Relaxed surfaces of ZnSnO3 (R3c)

Miller indices refer to the conventional cell with roughly a = 5.4 Å, c = 14.2 Å. A slab's termination, or an adsorbate's site, needn't be the most stable one. Unless it was free, the lattice is the bulk crystal's, which may come from another functional.

A (10-10) slab (42 O, 14 Sn and 14 Zn atoms), relaxed in r2SCAN+rVV10 with the first 30 atoms held:
70
Lattice="5.2596 0 0 0 13.9626 0 0 0 23.6624" pbc="T T F"
O 1.786 6.334 10.177
O 3.473 13.315 10.177
Zn 0 2.322 10.339
Sn 0 5.366 10.339
Zn 0 9.303 10.339
Sn 0 12.347 10.339
O 1.878 1.68 10.449
O 3.664 4.007 10.392
O 3.382 8.661 10.449
O 1.596 10.988 10.392
O 0.844 4.007 11.695
O 4.416 10.988 11.695
O 4.226 1.68 11.91
Sn 2.63 3.039 11.858
Zn 2.63 6.976 11.858
O 1.034 8.661 11.91
Sn 2.63 10.02 11.858
Zn 2.63 13.957 11.858
O 4.507 6.334 11.967
O 0.752 13.315 11.967
O 1.786 1.68 13.213
O 3.473 8.661 13.213
Sn 0 0.712 13.376
Zn 0 4.649 13.376
O 1.596 6.334 13.429
Sn 0 7.693 13.376
Zn 0 11.63 13.376
O 3.664 13.315 13.429
O 3.382 4.007 13.486
O 1.878 10.988 13.486
O 3.787 4.107 6.881
O 1.472 11.088 6.881
O 1.236 1.499 7.209
O 4.024 8.481 7.209
O 1.886 6.443 7.394
Zn 0.1 6.963 7.447
O 3.374 13.424 7.394
Zn 5.16 13.945 7.447
Sn 5.23 3.023 7.478
Sn 0.029 10.004 7.478
Zn 2.716 4.768 8.423
Zn 2.543 11.75 8.423
O 4.297 1.746 8.721
O 0.962 8.728 8.721
Sn 2.579 0.688 8.798
Sn 2.681 7.67 8.798
O 0.912 4.031 8.898
O 4.224 6.281 8.856
O 4.348 11.013 8.898
O 1.036 13.262 8.856
O 1.08 3.882 14.83
O 4.35 6.379 14.766
O 4.179 10.863 14.83
O 0.91 13.36 14.766
O 4.319 1.651 14.963
Zn 2.427 2.176 15.035
Sn 2.579 5.368 14.987
O 0.941 8.633 14.963
Zn 2.833 9.157 15.035
Sn 2.68 12.35 14.987
Sn 5.122 3.1 16.154
Sn 0.137 10.082 16.154
Zn 5.184 0.117 16.338
Zn 0.076 7.098 16.338
O 3.423 3.957 16.358
O 1.837 10.938 16.358
O 1.634 6.14 16.541
O 3.626 13.121 16.541
O 1.128 1.694 16.677
O 4.132 8.675 16.677

A (10-10) slab (42 O, 14 Sn and 14 Zn atoms), relaxed in r2SCAN+rVV10 with the first 30 atoms held:
70
Lattice="5.2596 0 0 0 13.9626 0 0 0 26.699" pbc="T T F"
O 0.844 4.007 11.695
O 4.416 10.988 11.695
O 4.226 1.68 11.91
Sn 2.63 3.039 11.858
Zn 2.63 6.976 11.858
O 1.034 8.661 11.91
Sn 2.63 10.02 11.858
Zn 2.63 13.957 11.858
O 4.507 6.334 11.967
O 0.752 13.315 11.967
O 1.786 1.68 13.213
O 3.473 8.661 13.213
Sn 0 0.712 13.376
Zn 0 4.649 13.376
O 1.596 6.334 13.429
Sn 0 7.693 13.376
Zn 0 11.63 13.376
O 3.664 13.315 13.429
O 3.382 4.007 13.486
O 1.878 10.988 13.486
O 4.416 6.334 14.732
O 0.844 13.315 14.732
Zn 2.63 2.322 14.894
O 1.034 4.007 14.947
Sn 2.63 5.366 14.894
Zn 2.63 9.303 14.894
O 4.226 10.988 14.947
Sn 2.63 12.347 14.894
O 4.507 1.68 15.004
O 0.752 8.661 15.004
O 1.362 10.818 6.911
O 3.539 8.699 7.365
Sn 5.173 9.747 7.541
O 4.204 1.544 8.464
Zn 2.364 11.285 8.496
O 4.307 6.312 8.836
O 0.973 8.551 8.76
O 4.308 11.103 8.826
O 1.283 13.142 8.78
Sn 2.772 7.575 8.89
Sn 2.63 0.612 9.006
Zn 5.021 2.2 10.141
O 1.752 6.282 10.161
O 1.527 10.886 10.326
Sn 0.019 12.312 10.285
O 3.582 13.362 10.293
O 1.696 1.762 10.363
O 3.83 3.841 10.367
Sn 5.18 5.382 10.353
Zn 0.036 9.199 10.394
O 3.424 8.65 10.481
Zn 5.178 0.105 16.326
O 3.42 3.851 16.276
O 1.76 11.059 16.345
Sn 0.064 3.08 16.432
O 1.798 6.412 16.43
Sn 0.033 9.93 16.397
O 3.578 8.768 16.476
O 3.471 13.234 16.549
O 1.206 1.508 16.747
Zn 5.16 6.239 16.821
Zn 3.124 11.645 17.601
O 0.626 4.365 17.828
Zn 2.465 4.77 17.802
Sn 2.579 7.783 17.886
O 0.683 8.46 17.855
O 4.737 10.898 18.133
O 3.747 6.163 18.162
Zn 4.755 9.247 19.178
O 3.043 8.719 19.558

A (10-10) slab (66 O, 22 Sn and 22 Zn atoms), relaxed in r2SCAN+rVV10 with the first 44 atoms held:
110
Lattice="5.2596 0 0 0 13.9626 0 0 0 29.7356" pbc="T T F"
O 4.226 1.68 11.91
Sn 2.63 3.039 11.858
Zn 2.63 6.976 11.858
O 1.034 8.661 11.91
Sn 2.63 10.02 11.858
Zn 2.63 13.957 11.858
O 4.507 6.334 11.967
O 0.752 13.315 11.967
O 1.786 1.68 13.213
O 3.473 8.661 13.213
Sn 0 0.712 13.376
Zn 0 4.649 13.376
O 1.596 6.334 13.429
Sn 0 7.693 13.376
Zn 0 11.63 13.376
O 3.664 13.315 13.429
O 3.382 4.007 13.486
O 1.878 10.988 13.486
O 4.416 6.334 14.732
O 0.844 13.315 14.732
Zn 2.63 2.322 14.894
O 1.034 4.007 14.947
Sn 2.63 5.366 14.894
Zn 2.63 9.303 14.894
O 4.226 10.988 14.947
Sn 2.63 12.347 14.894
O 4.507 1.68 15.004
O 0.752 8.661 15.004
O 3.473 4.007 16.25
O 1.786 10.988 16.25
Sn 0 3.039 16.413
Zn 0 6.976 16.413
Sn 0 10.02 16.413
Zn 0 13.957 16.413
O 1.596 1.68 16.465
O 1.878 6.334 16.522
O 3.664 8.661 16.465
O 3.382 13.315 16.522
O 4.416 1.68 17.768
O 0.844 8.661 17.768
Sn 2.63 0.712 17.931
Zn 2.63 4.649 17.931
Sn 2.63 7.693 17.931
Zn 2.63 11.63 17.931
O 3.869 4.118 6.812
O 1.39 11.1 6.812
O 1.25 1.511 7.225
O 4.01 8.492 7.225
O 1.898 6.49 7.378
O 3.362 13.471 7.378
Zn 5.157 0.001 7.485
Sn 0.005 3.04 7.525
Zn 0.103 6.983 7.485
Sn 5.255 10.021 7.525
Zn 2.749 4.828 8.248
Zn 2.511 11.809 8.248
O 4.308 1.756 8.73
O 0.951 8.737 8.73
Sn 2.564 0.721 8.795
Sn 2.695 7.702 8.795
O 0.995 4.107 8.867
O 4.216 6.262 8.869
O 4.264 11.089 8.867
O 1.044 13.243 8.869
O 1.752 6.445 10.207
O 3.508 13.426 10.207
O 1.816 1.71 10.404
Zn 5.22 2.349 10.421
O 3.764 3.963 10.369
Sn 0.056 5.355 10.353
O 3.443 8.691 10.404
Zn 0.04 9.33 10.421
O 1.495 10.944 10.369
Sn 5.204 12.336 10.353
O 0.875 4.016 11.712
O 4.384 10.998 11.712
O 0.758 4.018 18.017
O 4.205 6.33 17.963
O 4.502 10.999 18.017
O 1.055 13.311 17.963
O 1.743 6.322 19.3
O 3.517 13.303 19.3
Zn 0.054 2.385 19.364
Sn 5.226 5.343 19.409
Zn 5.205 9.366 19.364
Sn 0.033 12.325 19.409
O 1.89 1.746 19.549
O 3.699 3.964 19.475
O 3.37 8.727 19.549
O 1.561 10.946 19.475
O 0.937 4.073 20.827
O 4.322 11.054 20.827
O 4.229 1.585 20.853
O 1.031 8.567 20.853
O 4.275 6.299 20.985
O 0.984 13.28 20.985
Sn 2.703 3.03 21.057
Zn 2.369 6.759 21.14
Sn 2.557 10.011 21.057
Zn 2.89 13.74 21.14
Sn 0.186 0.781 22.149
Sn 5.074 7.762 22.149
O 1.892 1.605 22.415
Zn 5.186 4.777 22.384
O 3.367 8.587 22.415
Zn 0.074 11.758 22.384
O 3.613 3.853 22.599
O 1.647 10.834 22.599
O 1.085 6.372 22.721
O 4.175 13.353 22.721

A (10-10) slab (66 O, 22 Sn and 22 Zn atoms), relaxed in r2SCAN+rVV10 with the first 44 atoms held:
110
Lattice="5.2596 0 0 0 13.9626 0 0 0 32.7722" pbc="T T F"
Sn 0 0.712 13.376
Zn 0 4.649 13.376
O 1.596 6.334 13.429
Sn 0 7.693 13.376
Zn 0 11.63 13.376
O 3.664 13.315 13.429
O 3.382 4.007 13.486
O 1.878 10.988 13.486
O 4.416 6.334 14.732
O 0.844 13.315 14.732
Zn 2.63 2.322 14.894
O 1.034 4.007 14.947
Sn 2.63 5.366 14.894
Zn 2.63 9.303 14.894
O 4.226 10.988 14.947
Sn 2.63 12.347 14.894
O 4.507 1.68 15.004
O 0.752 8.661 15.004
O 3.473 4.007 16.25
O 1.786 10.988 16.25
Sn 0 3.039 16.413
Zn 0 6.976 16.413
Sn 0 10.02 16.413
Zn 0 13.957 16.413
O 1.596 1.68 16.465
O 1.878 6.334 16.522
O 3.664 8.661 16.465
O 3.382 13.315 16.522
O 4.416 1.68 17.768
O 0.844 8.661 17.768
Sn 2.63 0.712 17.931
Zn 2.63 4.649 17.931
Sn 2.63 7.693 17.931
Zn 2.63 11.63 17.931
O 0.752 4.007 18.041
O 4.226 6.334 17.984
O 4.507 10.988 18.041
O 1.034 13.315 17.984
O 1.786 6.334 19.286
O 3.473 13.315 19.286
Zn 0 2.322 19.449
Sn 0 5.366 19.449
Zn 0 9.303 19.449
Sn 0 12.347 19.449
O 1.366 10.852 6.912
O 3.55 8.739 7.339
Sn 5.172 9.795 7.548
O 4.174 1.505 8.482
Zn 2.353 11.317 8.501
O 4.3 6.352 8.819
O 0.981 8.594 8.761
O 4.292 11.161 8.804
O 1.245 13.16 8.784
Sn 2.791 7.644 8.875
Sn 2.599 0.605 9.068
Zn 4.991 2.188 10.122
O 1.75 6.337 10.11
O 1.661 1.871 10.316
Sn 5.176 5.461 10.345
O 1.52 10.886 10.335
Sn 5.255 12.334 10.271
O 3.896 3.87 10.359
Zn 0.108 9.199 10.442
O 3.519 13.341 10.359
O 3.477 8.703 10.46
O 0.945 4.207 11.677
O 4.453 10.993 11.682
Sn 2.624 3.111 11.781
Zn 2.559 6.935 11.834
Sn 2.675 10.047 11.848
O 4.139 1.646 11.904
O 0.76 13.333 11.92
Zn 2.61 0.027 11.979
O 4.446 6.381 11.98
O 1.137 8.61 11.959
O 1.757 1.718 13.172
O 3.522 8.721 13.228
O 3.683 4.009 19.492
O 3.401 8.714 19.505
O 1.575 10.988 19.468
O 1.904 1.721 19.559
O 0.878 4.037 20.798
Zn 2.651 0.047 20.9
O 1.07 8.6 20.923
Sn 2.623 10.009 20.898
O 4.433 10.939 20.922
O 4.244 1.686 21.032
Sn 2.661 3.074 20.973
O 0.79 13.439 20.962
O 4.376 6.32 21.075
Zn 2.464 6.769 21.153
O 3.362 8.501 22.33
O 1.763 1.793 22.419
Zn 5.178 4.765 22.376
Sn 5.253 7.775 22.399
Sn 0.055 0.623 22.451
O 1.789 11.061 22.45
O 3.578 13.445 22.5
O 3.484 3.943 22.643
O 1.208 6.215 22.693
Zn 5.144 10.87 22.905
Zn 3.135 2.312 23.671
O 0.585 9.012 23.827
Zn 2.428 9.438 23.827
Sn 2.576 12.438 23.893
O 0.668 13.094 23.876
O 4.763 1.594 24.19
O 3.711 10.816 24.245
Zn 4.747 13.893 25.213
O 3.015 13.408 25.558
